Relaxed surfaces of RuIr3O8 (Immm)

Miller indices refer to the conventional cell with roughly a = 6.4 Å, b = 6.4 Å, c = 6.4 Å. A slab's termination, or an adsorbate's site, needn't be the most stable one. Unless it was free, the lattice is the bulk crystal's, which may come from another functional.

A (001) slab with H2O added as an adsorbate (H2Ir9O25Ru3, net moment 0.1 μB), relaxed in r2SCAN with the first 22 atoms held:
39
Lattice="6.301 0 0 0 6.3425 0 0 0 23.2079" pbc="T T F"
O 0 0 5.98
O 3.15 0 5.98
Ir 1.571 0 7.147
Ir 4.73 0 7.147
O 1.582 1.958 7.145
O 4.719 1.958 7.145
O 1.582 4.384 7.145
O 4.719 4.384 7.145
Ir 0 3.171 7.226
Ru 3.15 3.171 7.257
O 0 0 8.407
O 3.15 0 8.393
O 0 3.171 9.141
O 3.15 3.171 9.129
Ru 0 0 10.354
Ir 3.15 0 10.354
O 1.572 1.214 10.354
O 4.729 1.214 10.354
Ir 1.583 3.171 10.354
Ir 4.718 3.171 10.354
O 1.572 5.129 10.354
O 4.729 5.129 10.354
O 3.152 3.158 11.565
O 6.299 3.151 11.582
O 0 0.024 12.32
O 3.153 0.047 12.301
Ru 3.149 3.187 13.437
Ir 1.605 0.018 13.545
Ir 4.7 0.015 13.548
O 1.6 4.409 13.518
O 4.712 4.402 13.512
O 1.581 1.982 13.578
O 4.714 1.979 13.618
Ir 0.005 3.2 13.566
O 3.152 0 14.724
O 0.003 6.329 14.843
H 0.011 5.495 15.353
O 0.088 3.441 15.5
H 5.69 2.94 15.936

A (001) slab with H2O added as an adsorbate (H2Ir9O25Ru3, net moment 0.1 μB), relaxed in r2SCAN with the first 22 atoms held:
39
Lattice="6.301 0 0 0 6.3425 0 0 0 23.2079" pbc="T T F"
O 0 0 5.98
O 3.15 0 5.98
Ir 1.571 0 7.147
Ir 4.73 0 7.147
O 1.582 1.958 7.145
O 4.719 1.958 7.145
O 1.582 4.384 7.145
O 4.719 4.384 7.145
Ir 0 3.171 7.226
Ru 3.15 3.171 7.257
O 0 0 8.407
O 3.15 0 8.393
O 0 3.171 9.141
O 3.15 3.171 9.129
Ru 0 0 10.354
Ir 3.15 0 10.354
O 1.572 1.214 10.354
O 4.729 1.214 10.354
Ir 1.583 3.171 10.354
Ir 4.718 3.171 10.354
O 1.572 5.129 10.354
O 4.729 5.129 10.354
O 3.152 3.209 11.587
O 6.299 3.219 11.557
O 3.151 6.292 12.319
O 6.3 6.273 12.301
O 1.565 1.907 13.464
O 4.736 1.908 13.47
Ir 0.004 3.133 13.466
Ru 3.147 3.111 13.502
O 1.583 4.344 13.617
O 4.719 4.343 13.636
Ir 1.562 6.302 13.553
Ir 4.738 6.302 13.555
O 6.3 0.001 14.731
O 3.15 0.085 14.761
H 3.12 1.553 15.448
O 3.07 2.567 15.562
H 3.841 2.841 16.072

A (001) slab with NH3 added as an adsorbate (H3Ir9NO24Ru3, net moment 0.1 μB), relaxed in r2SCAN with the first 22 atoms held:
40
Lattice="6.301 0 0 0 6.3425 0 0 0 23.2079" pbc="T T F"
O 0 0 5.98
O 3.15 0 5.98
Ir 1.571 0 7.147
Ir 4.73 0 7.147
O 1.582 1.958 7.145
O 4.719 1.958 7.145
O 1.582 4.384 7.145
O 4.719 4.384 7.145
Ir 0 3.171 7.226
Ru 3.15 3.171 7.257
O 0 0 8.407
O 3.15 0 8.393
O 0 3.171 9.141
O 3.15 3.171 9.129
Ru 0 0 10.354
Ir 3.15 0 10.354
O 1.572 1.214 10.354
O 4.729 1.214 10.354
Ir 1.583 3.171 10.354
Ir 4.718 3.171 10.354
O 1.572 5.129 10.354
O 4.729 5.129 10.354
O 0 3.151 11.566
O 3.15 3.162 11.562
O 0 0.026 12.314
O 3.15 0.033 12.321
Ru 3.15 3.194 13.426
Ir 0 3.203 13.538
O 1.596 4.414 13.532
O 4.705 4.414 13.532
Ir 1.576 0.024 13.569
Ir 4.725 0.024 13.569
O 1.591 1.981 13.598
O 4.71 1.981 13.598
O 3.15 0.008 14.757
O 0 6.319 14.772
N 0 3.403 15.602
H 0 4.414 15.776
H 0.82 2.972 16.019
H 5.481 2.972 16.019

A (001) slab with CH3 added as an adsorbate (CH3Ir9O24Ru3), relaxed in RPBE with the first 22 atoms held:
40
Lattice="6.3592 0 0 0 6.4499 0 0 0 23.3694" pbc="T T F"
O 0 0 5.98
O 3.18 0 5.988
O 1.597 1.995 7.144
O 4.762 1.995 7.144
O 1.597 4.455 7.144
O 4.762 4.455 7.144
Ir 1.584 0 7.165
Ir 4.775 0 7.165
Ir 0 3.225 7.246
Ru 3.18 3.225 7.289
O 3.18 0 8.437
O 0 0 8.454
O 0 3.225 9.201
O 3.18 3.225 9.184
Ru 0 0 10.435
Ir 3.18 0 10.435
O 1.586 1.235 10.435
O 4.773 1.235 10.435
Ir 1.599 3.225 10.435
Ir 4.76 3.225 10.435
O 1.586 5.215 10.435
O 4.773 5.215 10.435
O 0 3.226 11.645
O 3.18 3.226 11.681
O 0 6.447 12.418
O 3.179 6.446 12.436
Ru 3.179 3.224 13.58
O 1.595 1.995 13.731
O 4.763 1.995 13.732
O 1.596 4.452 13.746
O 4.762 4.452 13.747
Ir 1.584 6.449 13.706
Ir 4.774 6.449 13.707
Ir 6.358 3.221 13.821
O 3.179 0.005 14.884
O 6.358 0.01 14.887
C 0.003 3.226 15.903
H 0.887 2.69 16.27
H 5.464 2.715 16.274
H 0.018 4.265 16.253

A (001) slab with CH3 added as an adsorbate (CH3Ir9O24Ru3), relaxed in RPBE with the first 22 atoms held:
40
Lattice="6.3592 0 0 0 6.4499 0 0 0 23.3694" pbc="T T F"
O 0 0 5.98
O 3.18 0 5.988
O 1.597 1.995 7.144
O 4.762 1.995 7.144
O 1.597 4.455 7.144
O 4.762 4.455 7.144
Ir 1.584 0 7.165
Ir 4.775 0 7.165
Ir 0 3.225 7.246
Ru 3.18 3.225 7.289
O 3.18 0 8.437
O 0 0 8.454
O 0 3.225 9.201
O 3.18 3.225 9.184
Ru 0 0 10.435
Ir 3.18 0 10.435
O 1.586 1.235 10.435
O 4.773 1.235 10.435
Ir 1.599 3.225 10.435
Ir 4.76 3.225 10.435
O 1.586 5.215 10.435
O 4.773 5.215 10.435
O 0 3.214 11.668
O 3.18 3.217 11.686
O 0 0.017 12.425
O 3.18 0.005 12.457
Ir 0 3.228 13.632
Ru 3.18 3.236 13.577
Ir 1.55 0.003 13.701
Ir 4.809 0.003 13.701
O 1.593 4.461 13.738
O 4.766 4.461 13.737
O 1.602 1.998 13.766
O 4.757 1.998 13.766
O 0 6.442 14.913
O 3.18 6.335 15.005
C 3.18 0.459 16.318
H 3.179 1.562 16.289
H 2.28 0.116 16.847
H 4.082 0.118 16.846

A (001) slab with Cl added as an adsorbate (ClIr9O24Ru3), relaxed in RPBE with the first 22 atoms held:
37
Lattice="6.3592 0 0 0 6.4499 0 0 0 23.3694" pbc="T T F"
O 0 0 5.98
O 3.18 0 5.988
O 1.597 1.995 7.144
O 4.762 1.995 7.144
O 1.597 4.455 7.144
O 4.762 4.455 7.144
Ir 1.584 0 7.165
Ir 4.775 0 7.165
Ir 0 3.225 7.246
Ru 3.18 3.225 7.289
O 3.18 0 8.437
O 0 0 8.454
O 0 3.225 9.201
O 3.18 3.225 9.184
Ru 0 0 10.435
Ir 3.18 0 10.435
O 1.586 1.235 10.435
O 4.773 1.235 10.435
Ir 1.599 3.225 10.435
Ir 4.76 3.225 10.435
O 1.586 5.215 10.435
O 4.773 5.215 10.435
O 0 3.225 11.68
O 3.18 3.225 11.67
O 0 0 12.405
O 3.18 0 12.426
Ru 3.179 3.225 13.562
Ir 1.584 0 13.692
Ir 4.775 0 13.692
O 1.606 1.99 13.68
O 4.753 1.99 13.68
Ir 0 3.225 13.728
O 1.606 4.46 13.679
O 4.753 4.46 13.679
O 0 0 14.859
O 3.179 6.449 14.865
Cl 6.358 3.225 16.016

A (001) slab with Cl added as an adsorbate (ClIr9O24Ru3), relaxed in RPBE with the first 22 atoms held:
37
Lattice="6.3592 0 0 0 6.4499 0 0 0 23.3694" pbc="T T F"
O 0 0 5.98
O 3.18 0 5.988
O 1.597 1.995 7.144
O 4.762 1.995 7.144
O 1.597 4.455 7.144
O 4.762 4.455 7.144
Ir 1.584 0 7.165
Ir 4.775 0 7.165
Ir 0 3.225 7.246
Ru 3.18 3.225 7.289
O 3.18 0 8.437
O 0 0 8.454
O 0 3.225 9.201
O 3.18 3.225 9.184
Ru 0 0 10.435
Ir 3.18 0 10.435
O 1.586 1.235 10.435
O 4.773 1.235 10.435
Ir 1.599 3.225 10.435
Ir 4.76 3.225 10.435
O 1.586 5.215 10.435
O 4.773 5.215 10.435
O 0 3.228 11.654
O 3.18 3.224 11.7
O 0 0 12.409
O 3.18 0 12.42
Ir 0 3.223 13.597
O 1.585 1.986 13.682
O 4.775 1.986 13.681
Ru 3.18 3.224 13.726
O 1.585 4.461 13.68
O 4.775 4.461 13.68
Ir 1.584 6.449 13.687
Ir 4.777 6.449 13.687
O 3.18 6.448 14.847
O 0.001 6.447 14.869
Cl 3.18 3.224 16.005
